Relaxed structures from a DFT study of interstitial N at the metastable form of the coincidence interface of IrAl(110) with O-terminated α-quartz SiO2(0001)

They can include metastable forms and reference structures, such as a clean host or a free molecule. Learned potentials proposed many of the starting structures, and made any amorphous part.

A slab (Al63Ir63NO72Si30), relaxed in r2SCAN with the first 38 atoms held:
229
Lattice="0 8.4671 0 -14.9678 0 0 0 0 36.99" pbc="T T F"
Si -12.256 1.557 15.006
Si -9.775 5.786 15.06
Si -14.774 5.717 15.226
Si -7.332 1.705 15.258
Si -2.222 1.683 15.301
Si -4.748 5.97 15.283
O -13.635 0.93 15.491
O -1.036 4.882 15.821
O -11.019 5.281 15.92
O -5.954 1.797 16.132
O -8.52 5.962 16.1
O -3.39 6.124 16.163
O -8.517 1.455 16.341
O -11.308 1.643 16.339
O -3.344 1.231 16.429
O -0.981 1.627 16.401
O -5.862 5.511 16.428
O -13.757 5.891 16.5
Al -14.227 0.885 17.113
Al -2.142 5.131 17.144
Al -4.931 0.855 17.307
Al -7.631 5.021 17.32
Al -10.831 0.613 17.726
Al -10.921 5.033 17.654
Al -1.972 0.691 17.846
Al -7.91 0.736 17.88
Al -13.835 4.81 17.919
Ir -12.252 2.88 18.032
Al -4.904 4.964 17.968
Ir -9.26 7.102 18.038
Ir -6.34 2.924 18.108
Ir -0.523 2.973 18.095
Ir -9.247 3.054 18.079
Ir -3.344 3.057 18.126
Ir -12.515 7.248 18.087
Ir -3.443 7.165 18.106
Ir -0.326 7.245 18.101
Ir -6.288 7.28 18.102
O -8.825 2.951 6.51
O -11.391 7.232 6.537
O -6.109 7.228 6.505
O -13.981 2.89 6.641
O -3.602 3.048 6.626
O -1.386 7.299 6.617
O -4.642 2.224 7.546
O -7.115 6.479 7.523
O -9.7 2.214 7.65
O -12.211 6.388 7.644
O -2.298 6.427 7.622
O -14.849 2.109 7.754
Si -8.729 3.461 8.041
Si -11.303 7.661 8.094
Si -6.169 7.692 8.052
Si -13.899 3.358 8.188
Si -3.753 3.423 8.191
Si -1.387 7.646 8.196
O -6.808 0.611 8.502
O -9.348 4.845 8.517
O -12.013 0.503 8.655
O -14.558 4.717 8.693
O -4.458 4.763 8.686
O -2.091 0.482 8.783
O -7.456 3.126 8.977
O -9.991 7.358 8.987
O -12.622 3.03 9.114
O -5.003 7.321 9.104
O -0.148 7.265 9.154
O -2.62 3.027 9.272
Si -6.961 1.735 9.641
Si -9.465 5.978 9.654
Si -12.07 1.657 9.776
Si -14.561 5.889 9.799
Si -4.509 5.939 9.782
Si -2.112 1.627 9.911
O -10.601 1.93 10.391
O -5.555 2.003 10.401
O -13.077 6.161 10.365
O -8.032 6.236 10.364
O -3.052 6.181 10.439
O -0.65 1.856 10.549
O -8.051 1.227 10.715
O -10.536 5.476 10.755
O -13.091 1.185 10.945
O -0.585 5.444 11.01
O -5.547 5.529 10.954
O -3.146 1.179 11.082
Si -9.484 1.392 11.431
Si -11.976 5.678 11.452
Si -7.042 5.704 11.532
Si -4.63 1.499 11.631
Si -2.052 5.718 11.626
Si -14.514 1.446 11.661
O -9.901 8.417 12.017
O -12.43 4.272 12.09
O -7.54 4.275 12.092
O -5.273 0.187 12.311
O -2.615 4.385 12.346
O -0.009 0.111 12.441
O -9.352 2.454 12.638
O -11.88 6.803 12.604
O -14.398 2.657 12.722
O -1.995 6.889 12.734
O -4.545 2.648 12.766
O -7.025 6.761 12.762
Si -10.857 7.893 13.215
Si -13.339 3.732 13.31
Si -8.476 3.652 13.255
Si -6.181 7.951 13.445
Si -3.586 3.739 13.457
Si -1.026 7.922 13.506
O -11.645 0.685 13.802
O -9.444 4.783 13.837
O -14.135 4.963 13.961
O -7.189 0.519 14.159
O -1.986 0.583 14.168
O -4.54 4.839 14.159
O -12.413 3.055 14.429
O -9.992 7.245 14.399
O -7.552 3.095 14.465
O -2.669 3.043 14.601
O -5.19 7.351 14.59
O -0.247 7.177 14.693
Ir -9.377 0.667 20.045
Al -13.834 2.766 19.976
Al -10.837 2.793 20.02
Al -10.865 7.018 19.958
Al -1.87 7.022 20.028
Ir -12.338 0.676 20.081
Ir -6.379 0.692 20.107
Ir -3.383 0.685 20.084
Ir -0.396 0.715 20.096
Al -7.861 2.805 20.061
Al -4.869 2.782 20.079
Al -1.895 2.816 20.116
Ir -12.36 4.904 20.052
Ir -9.378 4.921 20.073
Ir -6.383 4.919 20.09
Ir -3.368 4.939 20.132
Ir -0.373 4.911 20.08
Al -13.869 7.043 20.099
Al -7.862 7.013 20.052
Al -4.875 7.046 20.108
Al -13.839 0.691 22.137
Al -10.877 0.678 22.133
Al -7.879 0.682 22.135
Al -1.888 0.69 22.14
Al -13.859 4.911 22.125
Al -10.851 4.915 22.121
Al -7.892 4.918 22.139
Al -4.883 4.922 22.145
Al -4.877 0.686 22.158
Ir -12.356 2.801 22.179
Ir -9.373 2.78 22.174
Ir -6.375 2.799 22.201
Ir -3.389 2.8 22.209
Ir -0.371 2.794 22.205
Al -1.865 4.922 22.163
Ir -12.353 7.01 22.181
Ir -9.38 7.037 22.174
Ir -6.385 7.026 22.194
Ir -3.369 7.033 22.209
Ir -0.389 7.042 22.194
Ir -12.355 0.671 24.279
Ir -9.372 0.671 24.27
Ir -6.383 0.67 24.267
Ir -3.382 0.673 24.278
Ir -0.374 0.679 24.28
Al -13.841 2.789 24.311
Al -10.857 2.784 24.301
Al -7.872 2.791 24.274
Al -4.881 2.794 24.33
Al -1.889 2.795 24.285
Ir -12.354 4.898 24.271
Ir -9.375 4.905 24.26
Ir -6.381 4.913 24.27
Ir -3.38 4.911 24.273
Ir -0.37 4.915 24.284
Al -13.853 7.032 24.279
Al -10.867 7.03 24.294
Al -7.89 7.03 24.29
Al -4.884 7.03 24.283
Al -1.863 7.034 24.319
Al -13.86 0.69 26.418
Al -10.855 0.674 26.435
Al -7.862 0.669 26.417
Al -4.926 0.693 26.394
Al -1.867 0.677 26.373
Ir -12.33 2.755 26.4
Ir -9.322 2.781 26.365
Ir -6.405 2.791 26.381
Ir -3.36 2.788 26.403
Ir -0.412 2.808 26.379
Al -13.812 4.901 26.395
Al -10.863 4.895 26.395
Al -7.878 4.923 26.381
Al -4.878 4.905 26.385
Al -1.908 4.929 26.379
Ir -12.379 7.034 26.382
Ir -9.395 7.036 26.368
Ir -6.377 7.038 26.365
Ir -3.399 7.043 26.353
Ir -0.35 7.047 26.403
Ir -3.404 0.645 28.398
Ir -9.335 5.006 28.405
Ir -6.408 4.962 28.404
Ir -3.358 4.985 28.435
Ir -0.382 5.01 28.403
Ir -9.379 0.565 28.49
Ir -6.327 0.636 28.532
Ir -12.366 4.737 28.477
Al -1.931 7.049 28.535
Ir -0.366 0.604 28.591
Ir -12.421 0.9 28.619
Al -14.042 2.858 28.56
Al -10.638 2.852 28.596
Al -4.915 2.881 28.551
Al -10.945 6.938 28.563
Al -4.891 6.97 28.581
Al -7.84 7.054 28.623
Ir -1.863 2.791 28.82
Ir -7.907 2.744 28.863
Ir -13.648 7.001 28.9
N -13.864 0.119 29.859
Al -7.876 4.55 30.366
Al -1.854 4.58 30.404
Al -10.693 0.681 30.477
Al -4.863 0.679 30.511
Al -2.199 1.142 30.516
Al -13.878 5.143 30.46

A slab (Al63Ir63NO72Si30), relaxed in r2SCAN with the first 38 atoms held:
229
Lattice="0 8.4671 0 -14.9678 0 0 0 0 36.99" pbc="T T F"
Si -12.256 1.557 15.006
Si -9.775 5.786 15.06
Si -14.774 5.717 15.226
Si -7.332 1.705 15.258
Si -2.222 1.683 15.301
Si -4.748 5.97 15.283
O -13.635 0.93 15.491
O -1.036 4.882 15.821
O -11.019 5.281 15.92
O -5.954 1.797 16.132
O -8.52 5.962 16.1
O -3.39 6.124 16.163
O -8.517 1.455 16.341
O -11.308 1.643 16.339
O -3.344 1.231 16.429
O -0.981 1.627 16.401
O -5.862 5.511 16.428
O -13.757 5.891 16.5
Al -14.227 0.885 17.113
Al -2.142 5.131 17.144
Al -4.931 0.855 17.307
Al -7.631 5.021 17.32
Al -10.831 0.613 17.726
Al -10.921 5.033 17.654
Al -1.972 0.691 17.846
Al -7.91 0.736 17.88
Al -13.835 4.81 17.919
Ir -12.252 2.88 18.032
Al -4.904 4.964 17.968
Ir -9.26 7.102 18.038
Ir -6.34 2.924 18.108
Ir -0.523 2.973 18.095
Ir -9.247 3.054 18.079
Ir -3.344 3.057 18.126
Ir -12.515 7.248 18.087
Ir -3.443 7.165 18.106
Ir -0.326 7.245 18.101
Ir -6.288 7.28 18.102
N -1.627 6.963 6.145
O -8.831 2.943 6.499
O -11.401 7.265 6.514
O -6.099 7.262 6.48
O -0.801 8 6.471
O -3.595 3.005 6.646
O -14.059 2.809 6.678
O -2.162 6.615 7.37
O -4.652 2.186 7.55
O -7.105 6.482 7.474
O -9.711 2.208 7.635
O -12.232 6.41 7.6
O -14.888 2.062 7.837
Si -8.735 3.45 8.033
Si -6.175 7.692 8.038
Si -11.31 7.663 8.08
Si -1.218 7.824 8.098
Si -13.923 3.325 8.209
Si -3.784 3.393 8.207
O -6.821 0.598 8.508
O -9.347 4.84 8.5
O -12.021 0.501 8.651
O -14.576 4.705 8.669
O -4.464 4.76 8.654
O -2.078 0.489 8.792
O -7.458 3.114 8.96
O -10.002 7.343 8.968
O -12.626 3.023 9.106
O -4.989 7.309 9.063
O -0.1 7.253 9.079
O -2.646 3.021 9.287
Si -6.968 1.73 9.644
Si -9.468 5.969 9.644
Si -12.07 1.652 9.78
Si -14.55 5.88 9.781
Si -4.516 5.931 9.766
Si -2.121 1.635 9.939
O -13.065 6.143 10.334
O -8.032 6.234 10.343
O -10.602 1.929 10.381
O -5.553 2.002 10.386
O -3.05 6.165 10.4
O -0.655 1.869 10.555
O -8.058 1.23 10.716
O -10.538 5.461 10.741
O -13.104 1.183 10.934
O -5.558 5.527 10.929
O -0.592 5.474 10.978
O -3.159 1.158 11.08
Si -9.49 1.393 11.436
Si -11.974 5.67 11.445
Si -7.051 5.703 11.524
Si -4.642 1.499 11.635
Si -2.062 5.726 11.611
Si -14.517 1.448 11.674
O -9.913 8.417 12.005
O -12.443 4.268 12.074
O -7.549 4.273 12.074
O -5.293 0.19 12.301
O -2.615 4.388 12.324
O -0.023 0.105 12.422
O -9.364 2.463 12.63
O -11.887 6.808 12.579
O -14.398 2.659 12.724
O -4.544 2.661 12.747
O -7.031 6.765 12.743
O -2.009 6.902 12.707
Si -10.866 7.892 13.211
Si -13.337 3.735 13.315
Si -8.478 3.654 13.253
Si -6.192 7.949 13.446
Si -3.58 3.745 13.452
Si -1.037 7.922 13.502
O -11.658 0.684 13.788
O -9.443 4.789 13.826
O -14.134 4.967 13.953
O -4.533 4.847 14.143
O -7.198 0.519 14.15
O -1.99 0.586 14.156
O -12.4 3.053 14.414
O -7.546 3.089 14.445
O -9.997 7.24 14.382
O -2.66 3.038 14.577
O -5.192 7.344 14.571
O -0.249 7.169 14.669
Ir -9.372 0.669 20.045
Al -13.835 2.766 19.976
Al -10.836 2.794 20.021
Ir -12.358 4.905 20.046
Al -10.862 7.019 19.958
Al -1.871 7.022 20.029
Ir -12.337 0.677 20.075
Ir -6.377 0.692 20.11
Ir -3.384 0.686 20.085
Ir -0.398 0.715 20.095
Al -7.858 2.806 20.063
Al -4.868 2.783 20.083
Al -1.896 2.816 20.118
Ir -9.375 4.922 20.072
Ir -6.38 4.92 20.092
Ir -3.369 4.939 20.135
Ir -0.375 4.911 20.078
Al -13.87 7.044 20.099
Al -7.86 7.014 20.055
Al -4.875 7.046 20.111
Al -13.839 0.692 22.133
Al -10.875 0.681 22.128
Al -7.876 0.683 22.14
Al -1.889 0.69 22.142
Al -13.861 4.911 22.12
Al -10.851 4.918 22.118
Al -7.89 4.921 22.141
Al -4.876 0.686 22.167
Ir -12.356 2.803 22.167
Ir -9.369 2.783 22.173
Ir -6.374 2.8 22.206
Ir -3.388 2.8 22.216
Ir -0.374 2.792 22.202
Al -4.881 4.922 22.152
Al -1.865 4.921 22.164
Ir -12.35 7.014 22.168
Ir -9.377 7.04 22.173
Ir -6.382 7.028 22.201
Ir -3.369 7.034 22.214
Ir -0.391 7.043 22.188
Ir -12.351 4.903 24.249
Ir -12.353 0.674 24.26
Ir -9.372 0.677 24.272
Ir -6.383 0.67 24.278
Ir -3.378 0.675 24.29
Ir -0.377 0.674 24.277
Al -13.849 2.792 24.306
Al -10.861 2.789 24.291
Al -7.87 2.794 24.28
Al -4.879 2.793 24.339
Al -1.878 2.793 24.301
Ir -9.372 4.91 24.258
Ir -6.382 4.915 24.277
Ir -3.379 4.907 24.28
Ir -0.374 4.911 24.273
Al -13.851 7.028 24.264
Al -10.863 7.034 24.288
Al -7.893 7.035 24.297
Al -4.879 7.031 24.295
Al -1.866 7.03 24.321
Ir -12.378 7.043 26.343
Al -13.85 0.693 26.401
Al -10.856 0.685 26.448
Al -7.872 0.676 26.433
Al -4.924 0.694 26.404
Al -1.85 0.671 26.392
Ir -12.337 2.776 26.363
Ir -9.331 2.792 26.359
Ir -6.407 2.797 26.391
Ir -3.357 2.786 26.416
Ir -0.403 2.811 26.397
Al -13.811 4.899 26.385
Al -10.872 4.912 26.383
Al -7.887 4.929 26.393
Al -4.88 4.907 26.384
Al -1.892 4.926 26.387
Ir -9.392 7.046 26.375
Ir -6.379 7.04 26.374
Ir -3.392 7.042 26.365
Ir -0.333 7.016 26.389
Ir -3.413 0.614 28.413
Ir -12.372 4.756 28.446
Ir -0.357 4.946 28.414
Ir -9.365 5.027 28.414
Ir -6.408 4.954 28.41
Ir -3.371 5.002 28.428
Ir -9.374 0.562 28.527
Ir -6.338 0.65 28.541
Ir -0.398 0.637 28.451
Ir -12.349 0.842 28.51
Al -1.837 7.035 28.548
Al -13.971 2.769 28.62
Al -10.675 2.858 28.585
Al -4.882 2.873 28.561
Al -11.053 6.958 28.575
Al -4.907 6.971 28.576
Al -7.843 7.055 28.637
Ir -7.93 2.755 28.83
Ir -1.899 2.789 28.843
Ir -13.74 7.095 28.798
Al -10.872 0.66 30.407
Al -1.986 0.984 30.419
Al -7.894 4.556 30.357
Al -1.895 4.61 30.369
Al -13.791 5.357 30.399
Al -4.827 0.644 30.493

A slab (Al63Ir63NO72Si30), relaxed in r2SCAN with the first 38 atoms held:
229
Lattice="0 8.4671 0 -14.9678 0 0 0 0 36.99" pbc="T T F"
Si -12.256 1.557 15.006
Si -9.775 5.786 15.06
Si -14.774 5.717 15.226
Si -7.332 1.705 15.258
Si -2.222 1.683 15.301
Si -4.748 5.97 15.283
O -13.635 0.93 15.491
O -1.036 4.882 15.821
O -11.019 5.281 15.92
O -5.954 1.797 16.132
O -8.52 5.962 16.1
O -3.39 6.124 16.163
O -8.517 1.455 16.341
O -11.308 1.643 16.339
O -3.344 1.231 16.429
O -0.981 1.627 16.401
O -5.862 5.511 16.428
O -13.757 5.891 16.5
Al -14.227 0.885 17.113
Al -2.142 5.131 17.144
Al -4.931 0.855 17.307
Al -7.631 5.021 17.32
Al -10.831 0.613 17.726
Al -10.921 5.033 17.654
Al -1.972 0.691 17.846
Al -7.91 0.736 17.88
Al -13.835 4.81 17.919
Ir -12.252 2.88 18.032
Al -4.904 4.964 17.968
Ir -9.26 7.102 18.038
Ir -6.34 2.924 18.108
Ir -0.523 2.973 18.095
Ir -9.247 3.054 18.079
Ir -3.344 3.057 18.126
Ir -12.515 7.248 18.087
Ir -3.443 7.165 18.106
Ir -0.326 7.245 18.101
Ir -6.288 7.28 18.102
O -8.305 4.952 4.715
N -8.739 4.927 5.748
O -8.447 3.442 6.423
O -5.822 7.541 6.435
O -10.379 8.425 6.425
O -1.425 7.363 6.591
O -13.993 2.773 6.718
O -3.656 2.954 6.661
O -6.894 6.638 7.199
O -2.37 6.468 7.537
O -4.68 2.151 7.609
O -14.871 2.014 7.833
Si -10.245 0.291 7.955
Si -8.786 3.252 7.983
Si -6.073 7.78 8.019
O -9.524 1.79 8.206
Si -3.801 3.377 8.216
Si -1.441 7.638 8.185
Si -13.916 3.261 8.261
O -6.824 0.577 8.606
O -9.486 4.637 8.553
O -14.554 4.662 8.688
O -4.474 4.744 8.679
O -11.657 0.492 8.803
O -2.128 0.459 8.822
O -9.587 7.433 8.752
O -7.442 3.118 8.938
O -0.222 7.191 9.131
O -4.995 7.298 9.114
O -12.637 2.971 9.186
O -2.651 3.009 9.289
Si -9.438 5.987 9.464
Si -6.993 1.772 9.677
Si -14.605 5.839 9.794
Si -4.519 5.913 9.785
Si -12.019 1.62 9.871
Si -2.136 1.617 9.937
O -8.002 6.084 10.265
O -5.57 2.029 10.436
O -13.153 6.156 10.375
O -3.056 6.16 10.432
O -0.678 1.863 10.574
O -10.575 5.728 10.606
O -10.708 2.053 10.719
O -8.073 1.308 10.785
O -13.147 1.061 10.9
O -0.619 5.378 11.008
O -5.529 5.505 10.98
O -3.162 1.178 11.118
Si -11.966 5.762 11.391
Si -7.057 5.665 11.489
Si -9.48 1.432 11.551
Si -4.653 1.493 11.649
Si -2.072 5.69 11.623
Si -14.512 1.439 11.652
O -7.505 4.248 12.13
O -12.336 4.35 12.107
O -9.842 8.416 12.072
O -5.29 0.169 12.31
O -2.652 4.366 12.348
O -0.039 0.144 12.482
O -11.894 6.853 12.585
O -14.311 2.685 12.662
O -7.068 6.763 12.705
O -1.991 6.859 12.739
O -9.279 2.404 12.826
O -4.563 2.61 12.824
Si -10.852 7.9 13.216
Si -8.423 3.66 13.313
Si -13.276 3.769 13.282
Si -6.22 7.929 13.417
Si -3.601 3.72 13.468
Si -1.047 7.912 13.513
O -11.64 0.693 13.811
O -9.412 4.8 13.847
O -14.119 4.961 13.97
O -7.196 0.52 14.163
O -2.02 0.555 14.195
O -4.541 4.819 14.187
O -12.406 3.062 14.438
O -10.025 7.248 14.433
O -7.5 3.146 14.549
O -2.655 3.047 14.612
O -5.232 7.326 14.578
O -0.265 7.176 14.713
Ir -9.375 0.671 20.045
Al -13.836 2.771 19.976
Al -10.837 2.799 20.019
Ir -12.36 4.909 20.045
Al -10.864 7.024 19.957
Al -1.871 7.026 20.028
Ir -12.339 0.68 20.075
Ir -6.378 0.695 20.109
Ir -3.386 0.686 20.086
Ir -0.399 0.72 20.092
Al -7.86 2.809 20.061
Al -4.868 2.787 20.081
Al -1.899 2.819 20.116
Ir -9.377 4.925 20.072
Ir -6.382 4.921 20.092
Ir -3.37 4.942 20.133
Ir -0.377 4.913 20.078
Al -13.872 7.049 20.096
Al -7.86 7.018 20.053
Al -4.877 7.049 20.11
Al -13.841 0.697 22.132
Al -10.876 0.686 22.127
Al -7.878 0.687 22.139
Al -1.89 0.695 22.141
Al -13.862 4.916 22.119
Al -10.852 4.922 22.117
Al -7.891 4.925 22.14
Al -4.877 0.69 22.166
Ir -12.357 2.807 22.166
Ir -9.371 2.787 22.172
Ir -6.375 2.803 22.206
Ir -3.39 2.804 22.215
Ir -0.375 2.796 22.201
Al -4.883 4.926 22.15
Al -1.867 4.926 22.163
Ir -12.351 7.019 22.167
Ir -9.378 7.044 22.173
Ir -6.384 7.032 22.201
Ir -3.371 7.037 22.214
Ir -0.392 7.048 22.186
Ir -12.353 4.908 24.248
Ir -12.354 0.68 24.259
Ir -9.374 0.682 24.272
Ir -6.385 0.675 24.277
Ir -3.38 0.68 24.288
Ir -0.378 0.679 24.277
Al -13.85 2.798 24.305
Al -10.862 2.794 24.289
Al -7.871 2.799 24.278
Al -4.881 2.798 24.337
Al -1.879 2.798 24.3
Ir -9.374 4.915 24.258
Ir -6.383 4.92 24.276
Ir -3.381 4.912 24.28
Ir -0.375 4.917 24.272
Al -13.852 7.034 24.263
Al -10.864 7.039 24.287
Al -7.895 7.04 24.296
Al -4.88 7.036 24.294
Al -1.867 7.035 24.319
Ir -12.379 7.049 26.342
Al -13.852 0.699 26.4
Al -10.857 0.691 26.447
Al -7.873 0.682 26.432
Al -4.926 0.7 26.403
Al -1.852 0.677 26.39
Ir -12.338 2.782 26.362
Ir -9.332 2.798 26.358
Ir -6.408 2.803 26.39
Ir -3.359 2.792 26.415
Ir -0.404 2.817 26.396
Al -13.812 4.905 26.384
Al -10.874 4.918 26.381
Al -7.888 4.935 26.392
Al -4.882 4.913 26.383
Al -1.894 4.932 26.386
Ir -6.38 7.046 26.373
Ir -3.394 7.048 26.364
Ir -0.334 7.022 26.388
Ir -9.394 7.052 26.374
Ir -3.415 0.62 28.412
Ir -0.399 0.643 28.45
Ir -12.374 4.762 28.445
Ir -9.366 5.033 28.413
Ir -6.41 4.96 28.41
Ir -3.372 5.008 28.427
Ir -0.358 4.951 28.413
Ir -9.376 0.568 28.526
Ir -6.339 0.656 28.541
Ir -12.35 0.848 28.509
Al -1.837 7.041 28.547
Al -13.971 2.775 28.618
Al -10.676 2.864 28.584
Al -4.883 2.879 28.56
Al -11.054 6.963 28.574
Al -4.908 6.976 28.575
Al -7.844 7.061 28.636
Ir -7.931 2.761 28.829
Ir -1.9 2.795 28.842
Ir -13.742 7.1 28.796
Al -10.874 0.665 30.406
Al -1.987 0.99 30.418
Al -7.896 4.561 30.356
Al -1.897 4.616 30.368
Al -13.792 5.364 30.398
Al -4.83 0.649 30.492

A slab (Al63Ir63O72Si30), relaxed in r2SCAN with the first 38 atoms held:
228
Lattice="0 8.4671 0 -14.9678 0 0 0 0 36.99" pbc="T T F"
Si -12.256 1.557 15.006
Si -9.775 5.786 15.06
Si -14.774 5.717 15.226
Si -7.332 1.705 15.258
Si -2.222 1.683 15.301
Si -4.748 5.97 15.283
O -13.635 0.93 15.491
O -1.036 4.882 15.821
O -11.019 5.281 15.92
O -5.954 1.797 16.132
O -8.52 5.962 16.1
O -3.39 6.124 16.163
O -8.517 1.455 16.341
O -11.308 1.643 16.339
O -3.344 1.231 16.429
O -0.981 1.627 16.401
O -5.862 5.511 16.428
O -13.757 5.891 16.5
Al -14.227 0.885 17.113
Al -2.142 5.131 17.144
Al -4.931 0.855 17.307
Al -7.631 5.021 17.32
Al -10.831 0.613 17.726
Al -10.921 5.033 17.654
Al -1.972 0.691 17.846
Al -7.91 0.736 17.88
Al -13.835 4.81 17.919
Ir -12.252 2.88 18.032
Al -4.904 4.964 17.968
Ir -9.26 7.102 18.038
Ir -6.34 2.924 18.108
Ir -0.523 2.973 18.095
Ir -9.247 3.054 18.079
Ir -3.344 3.057 18.126
Ir -12.515 7.248 18.087
Ir -3.443 7.165 18.106
Ir -0.326 7.245 18.101
Ir -6.288 7.28 18.102
O -10.089 2.001 6.229
O -9.913 0.569 6.514
O -8.858 2.752 6.471
O -6.016 7.581 6.454
O -1.434 7.38 6.569
O -13.936 2.76 6.731
O -3.743 2.898 6.656
O -6.998 6.613 7.3
O -2.391 6.473 7.5
O -4.746 2.117 7.646
O -14.845 1.986 7.814
Si -10.177 0.381 8.147
Si -8.829 3.135 8.1
Si -6.137 7.764 8.054
Si -3.849 3.354 8.207
Si -1.467 7.633 8.166
Si -13.926 3.246 8.279
O -9.432 4.613 8.44
O -4.494 4.74 8.65
O -9.652 7.368 8.596
O -6.906 0.514 8.734
O -9.516 1.776 8.698
O -14.574 4.641 8.694
O -11.675 0.503 8.779
O -2.137 0.457 8.813
O -7.377 3.095 8.84
O -0.246 7.174 9.105
O -4.978 7.304 9.072
O -12.651 2.955 9.217
O -2.68 2.999 9.26
Si -9.451 5.95 9.399
Si -6.988 1.787 9.722
Si -14.638 5.832 9.791
Si -4.536 5.913 9.755
Si -12.079 1.593 9.915
Si -2.162 1.617 9.925
O -8.053 6.095 10.229
O -5.557 2.06 10.438
O -3.081 6.149 10.42
O -13.18 6.157 10.356
O -10.628 5.678 10.476
O -0.709 1.894 10.56
O -13.24 0.978 10.845
O -8.073 1.464 10.876
O -10.828 1.986 10.855
O -5.58 5.512 10.922
O -0.648 5.379 11.003
O -3.177 1.171 11.11
Si -11.979 5.754 11.352
Si -7.093 5.675 11.465
Si -14.563 1.429 11.644
Si -9.505 1.463 11.623
Si -2.105 5.681 11.622
Si -4.658 1.492 11.661
O -7.551 4.252 12.088
O -12.34 4.359 12.089
O -9.78 8.415 12.098
O -5.319 0.163 12.279
O -2.683 4.347 12.321
O -0.108 0.141 12.459
O -11.84 6.866 12.51
O -14.29 2.677 12.625
O -7.097 6.775 12.668
O -2.032 6.844 12.741
O -4.572 2.594 12.841
O -9.344 2.442 12.885
Si -10.836 7.904 13.218
Si -8.426 3.676 13.322
Si -13.273 3.768 13.274
Si -6.238 7.927 13.406
Si -3.607 3.712 13.475
Si -1.085 7.899 13.516
O -11.655 0.686 13.791
O -9.397 4.839 13.824
O -14.121 4.954 13.961
O -7.203 0.525 14.147
O -2.048 0.544 14.195
O -4.541 4.817 14.181
O -12.394 3.055 14.412
O -10.038 7.251 14.44
O -7.483 3.146 14.525
O -5.244 7.308 14.543
O -2.636 3.045 14.591
O -0.263 7.168 14.683
Ir -9.374 0.671 20.045
Al -13.836 2.769 19.976
Al -10.837 2.797 20.02
Ir -12.359 4.907 20.046
Al -10.863 7.022 19.957
Al -1.871 7.025 20.028
Ir -12.338 0.679 20.075
Ir -6.378 0.694 20.109
Ir -3.385 0.687 20.085
Ir -0.399 0.718 20.093
Al -7.859 2.808 20.062
Al -4.868 2.785 20.082
Al -1.897 2.818 20.117
Ir -9.376 4.924 20.072
Ir -6.381 4.921 20.092
Ir -3.37 4.941 20.134
Ir -0.376 4.913 20.077
Al -13.871 7.047 20.097
Al -7.86 7.016 20.054
Al -4.876 7.049 20.11
Al -13.84 0.696 22.132
Al -10.876 0.684 22.128
Al -7.877 0.686 22.14
Al -1.89 0.694 22.141
Al -13.862 4.914 22.119
Al -10.852 4.921 22.117
Al -7.89 4.924 22.14
Al -4.877 0.689 22.166
Ir -12.357 2.806 22.167
Ir -9.37 2.786 22.173
Ir -6.374 2.803 22.206
Ir -3.389 2.803 22.215
Ir -0.375 2.795 22.201
Al -4.882 4.925 22.151
Al -1.866 4.924 22.164
Ir -12.351 7.018 22.167
Ir -9.378 7.043 22.173
Ir -6.384 7.031 22.201
Ir -3.37 7.037 22.214
Ir -0.391 7.046 22.187
Ir -12.352 4.907 24.248
Ir -12.354 0.679 24.259
Ir -9.373 0.681 24.272
Ir -6.384 0.674 24.277
Ir -3.379 0.679 24.289
Ir -0.378 0.678 24.277
Al -13.85 2.797 24.306
Al -10.862 2.793 24.29
Al -7.871 2.798 24.279
Al -4.881 2.797 24.338
Al -1.879 2.797 24.3
Ir -9.373 4.914 24.258
Ir -6.383 4.919 24.276
Ir -3.38 4.911 24.28
Ir -0.375 4.915 24.273
Al -13.852 7.032 24.264
Al -10.864 7.038 24.287
Al -7.894 7.039 24.297
Al -4.88 7.035 24.294
Al -1.867 7.034 24.32
Ir -12.379 7.047 26.342
Al -13.851 0.698 26.4
Al -10.857 0.69 26.448
Al -7.873 0.681 26.432
Al -4.926 0.698 26.404
Al -1.851 0.676 26.391
Ir -12.338 2.781 26.362
Ir -9.332 2.797 26.358
Ir -6.408 2.802 26.39
Ir -3.358 2.791 26.415
Ir -0.404 2.816 26.397
Al -13.812 4.904 26.385
Al -10.874 4.917 26.382
Al -7.888 4.933 26.392
Al -4.881 4.911 26.383
Al -1.893 4.931 26.387
Ir -6.38 7.045 26.373
Ir -3.393 7.046 26.365
Ir -0.334 7.021 26.389
Ir -9.393 7.051 26.374
Ir -3.414 0.619 28.412
Ir -0.399 0.642 28.45
Ir -12.373 4.761 28.445
Ir -9.365 5.032 28.413
Ir -6.409 4.959 28.41
Ir -3.372 5.007 28.428
Ir -0.357 4.951 28.413
Ir -9.375 0.567 28.527
Ir -6.339 0.655 28.541
Ir -12.35 0.847 28.509
Al -1.837 7.04 28.548
Al -13.97 2.774 28.619
Al -10.676 2.863 28.584
Al -4.883 2.878 28.561
Al -11.054 6.963 28.575
Al -4.908 6.976 28.575
Al -7.844 7.06 28.636
Ir -7.931 2.76 28.829
Ir -1.9 2.794 28.843
Ir -13.741 7.1 28.796
Al -10.874 0.664 30.407
Al -1.987 0.989 30.418
Al -7.895 4.56 30.357
Al -1.896 4.615 30.368
Al -13.792 5.363 30.398
Al -4.829 0.648 30.492
